Relaxed surfaces of NaMgFeS3O12 (R3c)

Miller indices refer to the conventional cell with roughly a = 8.6 Å, c = 22.2 Å. A slab's termination, or an adsorbate's site, needn't be the most stable one. Unless it was free, the lattice is the bulk crystal's, which may come from another functional.

A (11-26) slab with H2O added as an adsorbate (Fe6H2Mg6Na6O73S18), relaxed in r2SCAN+U with the first 29 atoms held:
111
Lattice="12.2643 0 0 -5.9725 13.5675 0 0 0 24.774" pbc="T T F"
O 5.164 8.737 5.87
O 6.18 6.565 6.213
O 3.782 6.787 6.228
O -1.981 9.756 6.336
O 0.042 5.93 6.408
O -2.342 5.734 6.597
S 5.049 7.461 6.558
Mg 8.107 6.485 6.745
Mg 1.96 6.264 6.783
O 8.387 8.38 6.987
S -1.057 5.468 7.297
S -2.89 9.407 7.407
Na 6.387 9.844 7.376
O -0.894 4.098 7.696
Na -0.388 10.534 7.703
O -3.73 10.582 7.784
O 1.468 7.745 7.898
O 2.509 5.017 8.054
O 5.113 7.772 8.053
O 7.615 5.973 8.509
O -1.039 6.334 8.549
O 4.328 3.528 8.612
O -2.103 8.954 8.594
O 1.525 9.901 8.805
O 5.285 0.878 8.868
O 0.221 12.218 8.991
S 3.378 4.492 9.12
S 1.592 8.466 9.149
O -2.123 12.518 9.086
O 10.263 1.669 9.01
O 6.323 11.227 9.278
O 3.949 11.003 9.427
Mg -3.922 11.726 9.476
S -0.848 13.145 9.45
Na -0.065 2.937 9.594
O 4.144 5.636 9.742
Mg 2.049 11.662 9.699
O 2.727 13.511 9.716
Na 6.173 2.761 9.768
O 2.823 8.165 9.893
S 7.706 6.086 9.965
Fe 4.707 7.449 9.963
Fe -1.508 7.527 9.969
S 9.438 1.157 10.077
O 2.473 3.929 10.136
O 0.465 8.148 10.057
S 5.205 10.765 10.132
O 8.969 6.756 10.367
O 5.403 9.321 10.388
O 6.625 6.974 10.475
O -4.541 13.323 10.468
O 8.476 2.153 10.584
O 7.583 4.769 10.583
O -3.449 10.479 10.879
O -0.737 13.238 10.948
O 10.393 0.825 11.226
O -1.644 8.947 11.372
O 5.222 11.442 11.449
O -0.806 6.392 11.494
O 1.511 11.007 11.468
O 10.182 4.32 11.595
O 1.361 1.762 11.744
O 0.301 4.279 11.748
S 1.513 0.308 11.826
O 4.486 7.38 11.98
S -2.665 9.879 11.96
O 4.045 2.648 12.084
Mg 8.351 3.507 12.118
Mg 2.235 3.586 12.123
S -0.904 5.034 12.063
O 6.42 2.74 12.249
Na 0.839 8.65 12.425
O 3.35 5.293 12.523
Fe 4.745 13.072 12.511
O -3.19 13.49 12.481
O -1.843 10.922 12.65
O -5.549 13.313 12.677
Fe -1.274 12.82 12.753
Na 6.927 7.799 12.855
O -3.511 9.194 12.908
S 1.729 11.492 12.861
O 2.949 12.355 12.869
S 5.184 2.426 12.955
S 3.669 6.637 12.979
O 0.589 12.367 13.248
O 2.526 7.392 13.412
O 5.193 1.057 13.497
O 9.17 2.293 13.501
O 7.884 4.905 13.549
O -0.996 5.274 13.548
O 1.845 10.364 13.749
O 1.831 3.491 14.122
O 4.692 6.487 14.132
O 10.579 0.455 14.197
O 5.075 3.29 14.186
S 9.799 1.647 14.651
O 7.967 6.931 14.845
O -1.876 12.562 14.781
S 7.961 5.491 14.894
H -2.624 11.959 14.861
O 10.932 2.6 15.124
Fe 4.873 4.884 15.113
Fe -1.201 4.426 15.216
H -2.132 13.393 15.201
S 1.875 3.818 15.545
O 9.189 4.963 15.612
O 8.938 1.36 15.745
O 6.747 5.018 15.692
O 3.066 4.769 15.779
O 0.623 4.652 15.862
O 1.975 2.699 16.422

A (11-26) slab with H2O added as an adsorbate (Fe6H2Mg6Na6O73S18), relaxed in r2SCAN+U with the first 24 atoms held:
111
Lattice="12.2643 0 0 -5.9725 13.5675 0 0 0 24.774" pbc="T T F"
O 1.851 2.538 5.87
O 0.607 4.598 6.253
O 3.065 4.595 6.287
O 6.745 5.187 6.432
O 8.837 1.401 6.484
S 1.825 3.736 6.638
O 9.194 5.121 6.594
Fe -1.233 4.464 6.903
Fe 4.87 4.832 6.916
O 10.824 2.66 7.084
S 7.93 5.599 7.315
O 7.933 7.026 7.47
S 9.715 1.68 7.566
O 10.549 0.484 7.94
O 5.381 3.351 7.92
O 1.798 3.561 8.089
O 4.496 6.143 8.163
O 7.827 4.887 8.589
O -0.762 5.258 8.571
O 2.673 7.638 8.708
O 5.3 1.189 8.813
O 9.111 2.273 8.75
O 1.645 10.296 8.933
O 0.616 12.474 9.064
O 3 12.289 9.028
S 5.269 2.596 9.218
S 3.569 6.664 9.257
O -3.502 9.414 9.266
O -1.737 11.073 9.396
Na 7.025 7.947 9.459
S 1.756 11.611 9.51
O -3.149 13.548 9.468
Fe -1.21 12.974 9.576
Fe 4.728 13.045 9.597
O -5.52 13.205 9.595
Na 0.676 8.412 9.655
O 4.052 2.939 9.919
O 2.9 5.539 9.877
O 6.427 2.902 10.053
Mg 2.171 3.649 10.058
Mg 8.37 3.578 10.053
S -0.865 5.113 10.068
S -2.562 10.067 10.141
S 1.595 0.356 10.229
O 1.354 1.793 10.188
O 4.539 7.299 10.216
O 10.156 4.468 10.437
O 0.274 4.347 10.568
O -0.796 6.503 10.587
O -1.565 9.07 10.68
O 5.016 11.355 10.681
O 10.258 0.659 10.963
O 1.763 11.585 10.978
O -3.229 10.72 11.268
O -0.931 13.232 11.401
O 7.619 4.883 11.456
O 8.575 2.25 11.64
O -4.228 13.52 11.634
O 8.922 6.927 11.74
O 6.56 6.994 11.83
O 5.49 9.405 11.991
O 2.504 3.809 12.096
Fe -1.499 7.674 12.146
O 0.517 8.239 12.127
S 5.227 10.872 12.059
S 9.577 1.3 12.158
S 7.729 6.145 12.172
Fe 4.594 7.541 12.213
O 2.869 8.613 12.168
Na 6.356 2.915 12.441
O 3.456 6 12.553
O 6.409 11.481 12.697
Mg -3.824 11.907 12.667
Na 0.196 3.234 12.792
O 8.879 0.246 12.913
O 10.602 1.935 12.948
O 4.066 11.141 12.916
Mg 2.165 11.936 12.851
S -0.898 13.34 12.907
S 1.636 8.698 12.983
S 3.308 4.58 13.06
O 5.181 1.16 13.274
O 4.616 4.032 13.308
O -2.115 9.094 13.414
O 1.407 10.087 13.404
O 0.274 12.562 13.372
O -2.104 12.681 13.439
O 7.779 5.854 13.607
O -1.127 6.472 13.621
O 5.14 7.657 14.13
O 1.745 7.886 14.192
O -3.767 10.651 14.239
O 2.479 4.663 14.295
Na 6.379 9.744 14.48
O -0.904 4.274 14.556
S -2.881 9.526 14.622
S -1.049 5.667 14.902
Na -0.116 10.954 14.919
O 8.443 8.455 15.049
O 2.382 12.095 15.048
H 2.614 13.03 15.128
Mg 2.044 6.295 15.229
H 3.17 11.608 15.311
Mg 8.145 6.57 15.351
S 5.083 7.436 15.631
O -2.285 5.932 15.68
O 0.111 6.157 15.687
O -1.956 9.893 15.673
O 6.254 6.599 16
O 3.839 6.724 15.979
O 5.163 8.753 16.239

A (11-26) slab with H2O added as an adsorbate (Fe6H2Mg6Na6O73S18), relaxed in r2SCAN+U with the first 29 atoms held:
111
Lattice="12.2643 0 0 -5.9725 13.5675 0 0 0 24.774" pbc="T T F"
O 5.164 8.737 5.87
O 6.18 6.565 6.213
O 3.782 6.787 6.228
O -1.981 9.756 6.336
O 0.042 5.93 6.408
O -2.342 5.734 6.597
S 5.049 7.461 6.558
Mg 8.107 6.485 6.745
Mg 1.96 6.264 6.783
O 8.387 8.38 6.987
S -1.057 5.468 7.297
S -2.89 9.407 7.407
Na 6.387 9.844 7.376
O -0.894 4.098 7.696
Na -0.388 10.534 7.703
O -3.73 10.582 7.784
O 1.468 7.745 7.898
O 2.509 5.017 8.054
O 5.113 7.772 8.053
O 7.615 5.973 8.509
O -1.039 6.334 8.549
O 4.328 3.528 8.612
O -2.103 8.954 8.594
O 1.525 9.901 8.805
O 5.285 0.878 8.868
O 0.221 12.218 8.991
S 3.378 4.492 9.12
S 1.592 8.466 9.149
O -2.123 12.518 9.086
O 10.335 1.583 9.024
O 6.335 11.166 9.314
S -0.846 13.143 9.429
O 3.959 10.966 9.463
Mg -3.921 11.705 9.488
Na -0.158 3.005 9.664
O 4.155 5.634 9.738
Mg 2.056 11.64 9.709
O 2.737 13.481 9.714
Na 6.171 2.757 9.785
O 2.827 8.16 9.887
S 7.707 6.061 9.967
Fe 4.71 7.437 9.962
Fe -1.512 7.51 9.979
S 9.463 1.118 10.074
O 0.46 8.164 10.052
O 2.483 3.964 10.174
S 5.212 10.732 10.174
O 8.969 6.731 10.379
O 8.514 2.148 10.527
O 6.623 6.943 10.482
O 5.397 9.288 10.459
O -4.545 13.268 10.512
O 7.593 4.73 10.554
O -3.36 10.498 10.887
O -0.712 13.256 10.926
O 10.367 0.793 11.266
O -0.741 6.304 11.353
O -1.639 8.903 11.446
O 1.489 11.01 11.472
O 5.236 11.427 11.479
O 10.286 4.212 11.611
O 1.397 1.715 11.769
S 1.518 0.26 11.868
O 4.517 7.297 12.004
S -2.63 9.89 12
O 4.055 2.581 12.101
Mg 8.355 3.44 12.104
O 0.367 4.339 12.099
S -0.904 5.058 12.138
O 6.427 2.559 12.203
Mg 2.267 3.519 12.206
Na 0.691 8.623 12.433
O -3.185 13.408 12.519
Fe 4.736 13.046 12.552
O -1.772 10.921 12.683
Fe -1.26 12.804 12.651
O -5.553 13.294 12.72
Na 6.894 7.945 12.807
O 3.657 5.172 12.908
O -3.517 9.266 12.943
S 1.71 11.45 12.88
O 2.945 12.291 12.919
S 5.201 2.32 12.962
S 3.683 6.675 13.058
O 2.365 7.23 13.127
O 0.571 12.329 13.281
O 7.798 4.88 13.393
O 5.148 0.94 13.505
O -1.245 5.529 13.516
O 8.878 2.109 13.563
O 1.803 10.296 13.736
O 10.553 0.481 14.205
O 2.035 3.212 14.22
O 5.18 3.172 14.188
O 4.498 6.821 14.326
O -1.233 2.823 14.36
S 9.913 1.788 14.542
O 7.92 6.938 14.635
S 7.86 5.501 14.728
Fe 4.745 4.908 14.813
Fe -1.262 4.531 15.183
O 0.706 4.913 15.336
S 1.825 3.902 15.492
O 9.043 4.949 15.487
O 6.602 5.097 15.482
O 3.096 4.703 15.79
O 9.479 1.794 15.914
O 1.526 3.032 16.601
H 10.514 2.929 17.001
O -1.143 3.7 17.037
H -0.226 3.35 17.129
